Relaxed structures: amorphous Al0.5Sc0.5O1.09N0.27 on 4H-SiC

The learned potential PET-MAD made the insulator by melting and quenching. DFT then relaxed each cell, the stacks only partly.

A periodic stack with two interfaces, and hydrogen caps where the channel is cut (Al23C120H24N14O60Sc23Si120), relaxed in r2SCAN:
384
Lattice="9.2284 5.328 0 -9.2284 5.328 0 0 0 45.3313" pbc="T T T"
Si -1.53 2.613 0.026
Si 1.512 2.607 -0.001
Si -3.101 5.311 0.021
Si -1.573 7.947 0.043
Si 6.105 5.293 0.058
Si -0.05 10.626 0.115
C 3.082 7.092 0.528
C -4.62 4.408 0.614
C -1.543 4.41 0.61
C 1.514 4.415 0.556
C 4.569 4.42 0.615
C -6.188 7.058 0.624
C -3.119 7.088 0.614
C -0.001 7.094 0.608
C 6.151 7.076 0.633
C 1.499 9.742 0.639
C -0.011 1.748 0.661
C -1.58 9.728 0.666
Si 0.002 1.773 2.54
Si -4.614 4.432 2.505
Si -1.536 4.433 2.509
Si 1.536 4.436 2.489
Si 4.602 4.436 2.506
Si -6.158 7.094 2.505
Si -3.088 7.102 2.508
Si 0.003 7.104 2.507
Si 3.081 7.102 2.475
Si 6.15 7.101 2.52
Si -1.547 9.757 2.544
Si 1.532 9.761 2.52
C -1.538 0.888 3.142
C 1.538 0.888 3.142
C -6.152 3.552 3.142
C -3.076 3.552 3.142
C 0 3.552 3.142
C 3.076 3.552 3.142
C 6.152 3.552 3.142
C -4.614 6.216 3.142
C -1.538 6.216 3.142
C 1.538 6.216 3.142
C 4.614 6.216 3.142
C 0 8.88 3.142
Si -1.538 0.888 5.036
Si 1.538 0.888 5.036
Si -6.152 3.552 5.036
Si -3.076 3.552 5.036
Si 0 3.552 5.036
Si 3.076 3.552 5.036
Si 6.152 3.552 5.036
Si -4.614 6.216 5.036
Si -1.538 6.216 5.036
Si 1.538 6.216 5.036
Si 4.614 6.216 5.036
Si 0 8.88 5.036
C -3.076 1.776 5.666
C 0 1.776 5.666
C 3.076 1.776 5.666
C -7.69 4.44 5.666
C -4.614 4.44 5.666
C -1.538 4.44 5.666
C 1.538 4.44 5.666
C 4.614 4.44 5.666
C 7.69 4.44 5.666
C -3.076 7.104 5.666
C 0 7.104 5.666
C 3.076 7.104 5.666
Si -3.076 1.776 7.554
Si 0 1.776 7.554
Si 3.076 1.776 7.554
Si -7.69 4.44 7.554
Si -4.614 4.44 7.554
Si -1.538 4.44 7.554
Si 1.538 4.44 7.554
Si 4.614 4.44 7.554
Si 7.69 4.44 7.554
Si -3.076 7.104 7.554
Si 0 7.104 7.554
Si 3.076 7.104 7.554
C 0 0 8.178
C -4.614 2.664 8.178
C -1.538 2.664 8.178
C 1.538 2.664 8.178
C 4.614 2.664 8.178
C -6.152 5.328 8.178
C -3.076 5.328 8.178
C 0 5.328 8.178
C 3.076 5.328 8.178
C 6.152 5.328 8.178
C -1.538 7.992 8.178
C 1.538 7.992 8.178
Si 0 0 10.071
Si -4.614 2.664 10.071
Si -1.538 2.664 10.071
Si 1.538 2.664 10.071
Si 4.614 2.664 10.071
Si -6.152 5.328 10.071
Si -3.076 5.328 10.071
Si 0 5.328 10.071
Si 3.076 5.328 10.071
Si 6.152 5.328 10.071
Si -1.538 7.992 10.071
Si 1.538 7.992 10.071
C -3.076 1.776 10.702
C 0 1.776 10.702
C 3.076 1.776 10.702
C -7.69 4.44 10.702
C -4.614 4.44 10.702
C -1.538 4.44 10.702
C 1.538 4.44 10.702
C 4.614 4.44 10.702
C 7.69 4.44 10.702
C -3.076 7.104 10.702
C 0 7.104 10.702
C 3.076 7.104 10.702
H -3.076 1.776 11.772
H 0 1.776 11.772
H 3.076 1.776 11.772
H -7.69 4.44 11.772
H -4.614 4.44 11.772
H -1.538 4.44 11.772
H 1.538 4.44 11.772
H 4.614 4.44 11.772
H 7.69 4.44 11.772
H -3.076 7.104 11.772
H 0 7.104 11.772
H 3.076 7.104 11.772
H -3.076 1.776 15.632
H 0 1.776 15.632
H 3.076 1.776 15.632
H -7.69 4.44 15.632
H -4.614 4.44 15.632
H -1.538 4.44 15.632
H 1.538 4.44 15.632
H 4.614 4.44 15.632
H 7.69 4.44 15.632
H -3.076 7.104 15.632
H 0 7.104 15.632
H 3.076 7.104 15.632
C -3.076 1.776 16.702
C 0 1.776 16.702
C 3.076 1.776 16.702
C -7.69 4.44 16.702
C -4.614 4.44 16.702
C -1.538 4.44 16.702
C 1.538 4.44 16.702
C 4.614 4.44 16.702
C 7.69 4.44 16.702
C -3.076 7.104 16.702
C 0 7.104 16.702
C 3.076 7.104 16.702
Si 0 0 17.333
Si -4.614 2.664 17.333
Si -1.538 2.664 17.333
Si 1.538 2.664 17.333
Si 4.614 2.664 17.333
Si -6.152 5.328 17.333
Si -3.076 5.328 17.333
Si 0 5.328 17.333
Si 3.076 5.328 17.333
Si 6.152 5.328 17.333
Si -1.538 7.992 17.333
Si 1.538 7.992 17.333
C 0 0 19.227
C -4.614 2.664 19.227
C -1.538 2.664 19.227
C 1.538 2.664 19.227
C 4.614 2.664 19.227
C -6.152 5.328 19.227
C -3.076 5.328 19.227
C 0 5.328 19.227
C 3.076 5.328 19.227
C 6.152 5.328 19.227
C -1.538 7.992 19.227
C 1.538 7.992 19.227
Si -3.076 1.776 19.85
Si 0 1.776 19.85
Si 3.076 1.776 19.85
Si -7.69 4.44 19.85
Si -4.614 4.44 19.85
Si -1.538 4.44 19.85
Si 1.538 4.44 19.85
Si 4.614 4.44 19.85
Si 7.69 4.44 19.85
Si -3.076 7.104 19.85
Si 0 7.104 19.85
Si 3.076 7.104 19.85
C -3.076 1.776 21.738
C 0 1.776 21.738
C 3.076 1.776 21.738
C -7.69 4.44 21.738
C -4.614 4.44 21.738
C -1.538 4.44 21.738
C 1.538 4.44 21.738
C 4.614 4.44 21.738
C 7.69 4.44 21.738
C -3.076 7.104 21.738
C 0 7.104 21.738
C 3.076 7.104 21.738
Si -1.538 0.888 22.369
Si 1.538 0.888 22.369
Si -6.152 3.552 22.369
Si -3.076 3.552 22.369
Si 0 3.552 22.369
Si 3.076 3.552 22.369
Si 6.152 3.552 22.369
Si -4.614 6.216 22.369
Si -1.538 6.216 22.369
Si 1.538 6.216 22.369
Si 4.614 6.216 22.369
Si 0 8.88 22.369
C -1.538 0.888 24.262
C 1.538 0.888 24.262
C -6.152 3.552 24.262
C -3.076 3.552 24.262
C 0 3.552 24.262
C 3.076 3.552 24.262
C 6.152 3.552 24.262
C -4.614 6.216 24.262
C -1.538 6.216 24.262
C 1.538 6.216 24.262
C 4.614 6.216 24.262
C 0 8.88 24.262
Si -3.072 1.779 24.885
Si 0 1.776 24.903
Si 3.081 1.78 24.901
Si -7.683 4.443 24.877
Si -4.61 4.446 24.909
Si -1.539 4.441 24.905
Si 1.542 4.448 24.903
Si 4.621 4.443 24.901
Si 7.696 4.443 24.897
Si -3.075 7.106 24.907
Si 0.001 7.106 24.88
Si 3.08 7.104 24.891
C -7.661 4.461 26.741
C 0.012 7.126 26.75
C -3.05 1.796 26.758
C 0.01 1.785 26.806
C 3.092 1.807 26.808
C -4.595 4.475 26.806
C -1.521 4.453 26.799
C 1.56 4.475 26.805
C 4.649 4.46 26.812
C 7.719 4.462 26.811
C -3.062 7.133 26.814
C 3.101 7.116 26.76
Si -4.591 2.682 27.413
Si -1.527 2.681 27.417
Si 1.533 2.702 27.415
Si 4.632 2.692 27.434
Si -9.167 5.331 27.412
Si -6.148 5.347 27.386
Si 0.011 5.362 27.385
Si 3.113 5.362 27.433
Si 6.189 5.375 27.391
Si -1.508 8.007 27.39
Si 1.569 8.012 27.378
Si -3.044 5.357 27.499
O 1.522 2.719 29.034
O -0.069 5.494 29.031
N -4.505 2.654 29.1
O -1.617 2.677 29.076
O 4.612 2.732 29.136
O -6.247 5.362 29.074
O 3.267 5.385 29.072
O 6.275 5.481 29.087
O -1.44 8 29.075
N 1.521 8.038 29.064
O 0.174 10.53 29.062
N -3.002 5.45 29.208
Al 0.113 7.117 29.904
Al -3.035 1.878 30.01
Al 1.563 9.667 30.098
Sc 2.813 1.971 30.226
Sc -4.528 4.408 30.197
Sc 3.09 7.189 30.276
Sc -1.258 4.37 30.428
Sc 4.581 4.565 30.446
Sc 7.861 4.668 30.351
Sc -2.997 7.104 30.387
O 0.134 8.78 31.129
O -2.973 3.449 31.207
O 1.379 6.327 31.154
N -6.197 3.689 31.264
O 6.286 3.691 31.314
O -7.663 5.96 31.338
O -1.241 6.438 31.261
O 4.88 6.397 31.28
N -1.619 0.996 31.577
O -4.783 6.449 31.576
N 3.095 3.641 31.676
N 0.057 3.738 32.023
Al 1.594 4.77 32.051
Sc 0.124 1.763 32.267
Sc 0.051 7.288 32.587
Sc -2.972 2.044 32.714
Sc -6.439 4.978 32.669
Al 4.005 2.477 32.84
Sc 6.645 4.203 33.38
N 1.067 5.747 33.697
O -6.259 6.766 33.828
O 5.212 3.116 33.868
O -0.864 8.525 33.987
O -1.848 3.103 34.12
Sc -0.178 4.135 34.274
O -7.727 4.639 34.415
N 6.378 6.033 34.415
O 0.364 1.988 34.573
O 3.23 7.76 34.625
Al -7.45 6.32 34.984
Al 1.991 6.561 35.002
Al -1.387 1.648 35.223
Al 0.073 9.217 35.307
Sc 4.783 6.681 35.461
O -4.214 3.428 36.075
O 3.061 5.593 36.069
O 1.024 7.787 36.112
Sc -6.169 3.817 36.261
O -0.094 4.861 36.35
N 8.557 5.221 36.359
O -6.974 5.856 36.603
N -1.568 2.325 37.049
Al 7.153 5.85 37.461
N 5.32 6.186 37.551
Sc 0.383 6.404 37.582
Al -0.577 3.736 37.658
Al 3.663 5.371 37.731
Sc 0.667 0.965 37.782
Sc -3.597 2.95 37.798
O 3.571 8.55 38.161
O 0.924 2.993 38.396
O 2.064 5.83 38.556
O 3.666 3.889 38.746
O -0.581 7.665 38.816
N -1.131 4.825 39.057
O 7.9 5.66 39.081
O -7.834 5.101 39.249
Al 1.951 4.143 39.38
Al -1.698 6.516 39.724
O -3.235 7.334 39.714
Al 4.601 2.964 40.003
Sc 2.816 8.176 39.982
Sc -0.228 9.27 39.976
O 3.171 2.037 40.617
Al -6.814 5.803 40.561
Al -0.509 3.963 40.691
Al 7.464 6.309 40.658
O -5.892 4.382 41.118
N 1.269 4.412 41.081
O 1.126 8.371 41.137
O -0.521 2.136 41.169
O 4.536 4.186 41.321
O 3.111 6.73 41.262
O 6.067 7.117 41.346
O 7.717 4.724 41.428
O -0.933 6.629 41.354
O -1.938 4.294 41.739
O -7.98 5.678 41.878
Sc 1.217 6.367 42.052
Sc 4.591 5.944 42.282
Sc 2.946 3.325 42.378
Al -7.132 4.152 42.53
Al -2.827 3.061 42.643
Al -1.652 5.799 42.724
Al 0.179 1.518 42.751
Al -1.681 9.649 43.096
O -4.292 2.583 43.611
O 3.012 5.251 43.578
O 1.561 8.072 43.614
O -1.447 2.468 43.689
O 1.371 2.508 43.662
O 4.304 2.681 43.688
O -6.243 5.071 43.739
O 6.146 5.202 43.724
O -2.998 5.281 43.726
O -0.119 5.508 43.651
O -1.613 8.011 43.709
O 8.916 5.343 43.781
Si 4.541 2.634 45.277
Si -4.572 2.652 45.265
Si -6.177 5.273 45.317
Si -0.026 5.328 45.301
Si 3.051 5.297 45.254
Si 1.532 7.996 45.273

A periodic stack with two interfaces, and hydrogen caps where the channel is cut (Al23C120H24N14O60Sc23Si120), relaxed in r2SCAN:
384
Lattice="9.2284 5.328 0 -9.2284 5.328 0 0 0 44.9585" pbc="T T T"
Si -1.542 2.61 0.005
Si -3.061 5.293 0.015
Si 3.058 5.326 0.042
Si 0.006 10.644 0.045
Si -0.018 5.322 0.076
Si -1.569 7.999 0.114
C 6.115 7.087 0.543
C 0.004 1.757 0.63
C -4.63 4.428 0.573
C -1.535 4.396 0.64
C 4.615 4.435 0.595
C 7.684 4.453 0.646
C -6.164 7.086 0.588
C -3.096 7.082 0.636
C 3.048 7.099 0.612
C 1.531 9.74 0.616
C 1.526 4.441 0.65
C -0.028 7.095 0.677
Si 0.002 1.773 2.516
Si -4.618 4.435 2.482
Si -1.538 4.428 2.523
Si 1.536 4.44 2.525
Si 4.618 4.443 2.499
Si 7.687 4.449 2.526
Si -6.152 7.098 2.494
Si -3.086 7.097 2.522
Si 0.001 7.103 2.543
Si 3.074 7.107 2.5
Si 6.138 7.1 2.471
Si 1.54 9.762 2.514
C -1.538 0.888 3.142
C 1.538 0.888 3.142
C -6.152 3.552 3.142
C -3.076 3.552 3.142
C 0 3.552 3.142
C 3.076 3.552 3.142
C 6.152 3.552 3.142
C -4.614 6.216 3.142
C -1.538 6.216 3.142
C 1.538 6.216 3.142
C 4.614 6.216 3.142
C 0 8.88 3.142
Si -1.538 0.888 5.036
Si 1.538 0.888 5.036
Si -6.152 3.552 5.036
Si -3.076 3.552 5.036
Si 0 3.552 5.036
Si 3.076 3.552 5.036
Si 6.152 3.552 5.036
Si -4.614 6.216 5.036
Si -1.538 6.216 5.036
Si 1.538 6.216 5.036
Si 4.614 6.216 5.036
Si 0 8.88 5.036
C -3.076 1.776 5.666
C 0 1.776 5.666
C 3.076 1.776 5.666
C -7.69 4.44 5.666
C -4.614 4.44 5.666
C -1.538 4.44 5.666
C 1.538 4.44 5.666
C 4.614 4.44 5.666
C 7.69 4.44 5.666
C -3.076 7.104 5.666
C 0 7.104 5.666
C 3.076 7.104 5.666
Si -3.076 1.776 7.554
Si 0 1.776 7.554
Si 3.076 1.776 7.554
Si -7.69 4.44 7.554
Si -4.614 4.44 7.554
Si -1.538 4.44 7.554
Si 1.538 4.44 7.554
Si 4.614 4.44 7.554
Si 7.69 4.44 7.554
Si -3.076 7.104 7.554
Si 0 7.104 7.554
Si 3.076 7.104 7.554
C 0 0 8.178
C -4.614 2.664 8.178
C -1.538 2.664 8.178
C 1.538 2.664 8.178
C 4.614 2.664 8.178
C -6.152 5.328 8.178
C -3.076 5.328 8.178
C 0 5.328 8.178
C 3.076 5.328 8.178
C 6.152 5.328 8.178
C -1.538 7.992 8.178
C 1.538 7.992 8.178
Si 0 0 10.071
Si -4.614 2.664 10.071
Si -1.538 2.664 10.071
Si 1.538 2.664 10.071
Si 4.614 2.664 10.071
Si -6.152 5.328 10.071
Si -3.076 5.328 10.071
Si 0 5.328 10.071
Si 3.076 5.328 10.071
Si 6.152 5.328 10.071
Si -1.538 7.992 10.071
Si 1.538 7.992 10.071
C -3.076 1.776 10.702
C 0 1.776 10.702
C 3.076 1.776 10.702
C -7.69 4.44 10.702
C -4.614 4.44 10.702
C -1.538 4.44 10.702
C 1.538 4.44 10.702
C 4.614 4.44 10.702
C 7.69 4.44 10.702
C -3.076 7.104 10.702
C 0 7.104 10.702
C 3.076 7.104 10.702
H -3.076 1.776 11.772
H 0 1.776 11.772
H 3.076 1.776 11.772
H -7.69 4.44 11.772
H -4.614 4.44 11.772
H -1.538 4.44 11.772
H 1.538 4.44 11.772
H 4.614 4.44 11.772
H 7.69 4.44 11.772
H -3.076 7.104 11.772
H 0 7.104 11.772
H 3.076 7.104 11.772
H -3.076 1.776 15.632
H 0 1.776 15.632
H 3.076 1.776 15.632
H -7.69 4.44 15.632
H -4.614 4.44 15.632
H -1.538 4.44 15.632
H 1.538 4.44 15.632
H 4.614 4.44 15.632
H 7.69 4.44 15.632
H -3.076 7.104 15.632
H 0 7.104 15.632
H 3.076 7.104 15.632
C -3.076 1.776 16.702
C 0 1.776 16.702
C 3.076 1.776 16.702
C -7.69 4.44 16.702
C -4.614 4.44 16.702
C -1.538 4.44 16.702
C 1.538 4.44 16.702
C 4.614 4.44 16.702
C 7.69 4.44 16.702
C -3.076 7.104 16.702
C 0 7.104 16.702
C 3.076 7.104 16.702
Si 0 0 17.333
Si -4.614 2.664 17.333
Si -1.538 2.664 17.333
Si 1.538 2.664 17.333
Si 4.614 2.664 17.333
Si -6.152 5.328 17.333
Si -3.076 5.328 17.333
Si 0 5.328 17.333
Si 3.076 5.328 17.333
Si 6.152 5.328 17.333
Si -1.538 7.992 17.333
Si 1.538 7.992 17.333
C 0 0 19.227
C -4.614 2.664 19.227
C -1.538 2.664 19.227
C 1.538 2.664 19.227
C 4.614 2.664 19.227
C -6.152 5.328 19.227
C -3.076 5.328 19.227
C 0 5.328 19.227
C 3.076 5.328 19.227
C 6.152 5.328 19.227
C -1.538 7.992 19.227
C 1.538 7.992 19.227
Si -3.076 1.776 19.85
Si 0 1.776 19.85
Si 3.076 1.776 19.85
Si -7.69 4.44 19.85
Si -4.614 4.44 19.85
Si -1.538 4.44 19.85
Si 1.538 4.44 19.85
Si 4.614 4.44 19.85
Si 7.69 4.44 19.85
Si -3.076 7.104 19.85
Si 0 7.104 19.85
Si 3.076 7.104 19.85
C -3.076 1.776 21.738
C 0 1.776 21.738
C 3.076 1.776 21.738
C -7.69 4.44 21.738
C -4.614 4.44 21.738
C -1.538 4.44 21.738
C 1.538 4.44 21.738
C 4.614 4.44 21.738
C 7.69 4.44 21.738
C -3.076 7.104 21.738
C 0 7.104 21.738
C 3.076 7.104 21.738
Si -1.538 0.888 22.369
Si 1.538 0.888 22.369
Si -6.152 3.552 22.369
Si -3.076 3.552 22.369
Si 0 3.552 22.369
Si 3.076 3.552 22.369
Si 6.152 3.552 22.369
Si -4.614 6.216 22.369
Si -1.538 6.216 22.369
Si 1.538 6.216 22.369
Si 4.614 6.216 22.369
Si 0 8.88 22.369
C -1.538 0.888 24.262
C 1.538 0.888 24.262
C -6.152 3.552 24.262
C -3.076 3.552 24.262
C 0 3.552 24.262
C 3.076 3.552 24.262
C 6.152 3.552 24.262
C -4.614 6.216 24.262
C -1.538 6.216 24.262
C 1.538 6.216 24.262
C 4.614 6.216 24.262
C 0 8.88 24.262
Si -3.079 1.781 24.902
Si -0.001 1.78 24.888
Si -7.69 4.441 24.885
Si -4.607 4.445 24.905
Si -1.532 4.441 24.898
Si 1.544 4.441 24.888
Si 4.616 4.438 24.893
Si 7.685 4.441 24.875
Si -6.148 7.104 24.89
Si -3.073 7.109 24.898
Si 0.003 7.104 24.902
Si 3.077 7.1 24.91
C 7.682 4.451 26.747
C -3.075 1.792 26.798
C 0.005 1.79 26.78
C -7.691 4.449 26.773
C 1.571 4.438 26.769
C 4.629 4.432 26.783
C -4.589 4.468 26.793
C -1.505 4.453 26.795
C -6.137 7.108 26.786
C -3.051 7.124 26.795
C 0.012 7.109 26.821
C 3.081 7.095 26.804
Si -1.541 2.682 27.402
Si 1.555 2.666 27.385
Si -6.144 5.334 27.379
Si 0.06 5.321 27.411
Si 3.111 5.309 27.434
Si 6.142 5.343 27.384
Si 9.208 5.335 27.356
Si -3.034 5.353 27.429
Si -4.596 7.985 27.421
Si -1.517 8.028 27.403
Si 1.554 8.004 27.404
Si -4.615 2.689 27.475
O 1.557 2.659 29.037
O -6.216 5.275 29.042
O 6.131 5.311 29.044
O 9.006 5.361 28.987
O -1.546 2.729 29.07
N -4.71 2.754 29.149
O 3.147 5.079 29.076
O 0.244 5.281 29.065
O -2.835 5.474 29.052
O -4.591 7.898 29.081
O 1.593 8.129 29.068
O -1.457 8.192 29.072
Al -6.177 3.59 29.779
Al 7.662 4.527 29.999
Al 1.663 4.547 30.147
Sc -0.06 1.721 30.232
Sc -1.449 4.513 30.361
Sc -6.028 6.988 30.378
Sc -2.999 7.11 30.393
Sc 5.887 7.226 30.416
Al 4.523 4.566 30.507
Sc 0.232 7.382 30.591
O 6.176 3.785 31.003
O 7.595 6.079 31.072
O 0.31 3.576 31.15
O 1.623 6.093 31.228
O -1.359 6.321 31.183
N 3.037 3.674 31.268
O 1.449 1.228 31.481
O -6.204 3.961 31.515
N -0.186 9.2 31.53
N -2.878 3.615 31.611
N 4.555 6.07 31.666
N -4.5 6.27 31.659
Al -4.521 4.429 31.989
Al 1.725 2.961 32.395
Al 2.771 5.624 32.517
Sc -7.939 4.801 32.551
Sc 7.335 4.632 32.66
Al 4.934 6.838 33.287
O 1.59 4.45 33.455
Sc -4.192 7.186 33.529
O 2.56 1.922 33.611
Sc -2.263 3.972 33.591
O -2.598 8.398 33.627
O -4.328 3.454 33.712
O -0.688 2.649 33.925
O -2.553 5.9 33.936
O 6.474 6.203 33.893
N 3.295 6.677 34.097
O -0.212 10.427 34.217
Al -1.504 7.27 34.494
Al -1.235 1.163 34.743
O -6.625 4.654 34.883
Sc 0.623 3.724 35.032
Al -6.497 6.441 35.129
N 0.255 7.177 35.062
Al 3.799 8.365 35.193
Al 1.946 6.451 35.342
O -4.878 7.051 35.511
Sc 0.865 9.053 35.836
O -1.211 4.478 35.883
O 1.399 1.874 36.071
O -1.947 7.783 36.134
O 1.708 4.908 36.212
O -3.852 2.671 36.288
O 2.484 7.885 36.328
N -1.503 1.508 36.586
Al -2.181 3.306 36.784
Sc -0.921 6.354 37.117
Sc -3.749 7.976 37.056
Al 5.919 6.309 37.174
Al 0.203 1.22 37.331
N 5.037 4.702 37.41
Sc 2.467 3.511 37.512
O 0.36 10.119 37.679
O -2.564 6.73 38.232
O 3.799 2.218 38.263
O 0.76 2.509 38.402
O -2.05 3.93 38.414
O 0.31 6.993 38.809
O 2.44 4.856 38.893
O 5.879 6.795 38.973
Sc 4.425 5.245 39.335
Sc -0.002 9.046 39.521
Al -2.369 2.745 39.689
Al 1.309 5.852 39.803
Sc -2.586 5.722 39.895
Al -5.333 7.466 39.999
Al 0.713 2.825 40.111
O -0.869 2.098 40.608
O 0.372 4.506 40.636
O 2.27 2.327 40.736
N 4.645 3.715 40.725
O -4.405 6.132 40.674
O 1.288 9.59 40.812
O -1.517 9.748 40.842
O 2.562 6.51 40.862
N -2.842 3.921 40.97
O -1.339 6.789 41.197
Sc -2.948 8.655 41.895
Sc -1.212 4.121 42.136
Sc -4.397 4.525 42.127
Sc 7.866 6.014 42.083
Sc 3.062 3.579 42.229
Al 2.927 6.995 42.492
Al 1.476 9.698 42.523
Al -0.319 7.066 42.613
N 4.321 8.017 43.09
O -6.315 5.189 43.243
O 6.355 5.176 43.215
N 1.336 7.908 43.162
O -1.443 2.49 43.319
O 4.634 2.746 43.302
O 1.561 2.819 43.335
O -2.942 5.172 43.344
O -9.123 5.269 43.312
O 3.016 5.381 43.335
O -0.121 5.465 43.38
O -1.547 8.012 43.44
Si 4.555 7.982 44.781
Si 1.525 2.675 44.936
Si -6.175 5.309 44.914
Si 6.159 5.306 44.875
Si -4.621 7.979 44.946
Si 1.488 7.953 44.949
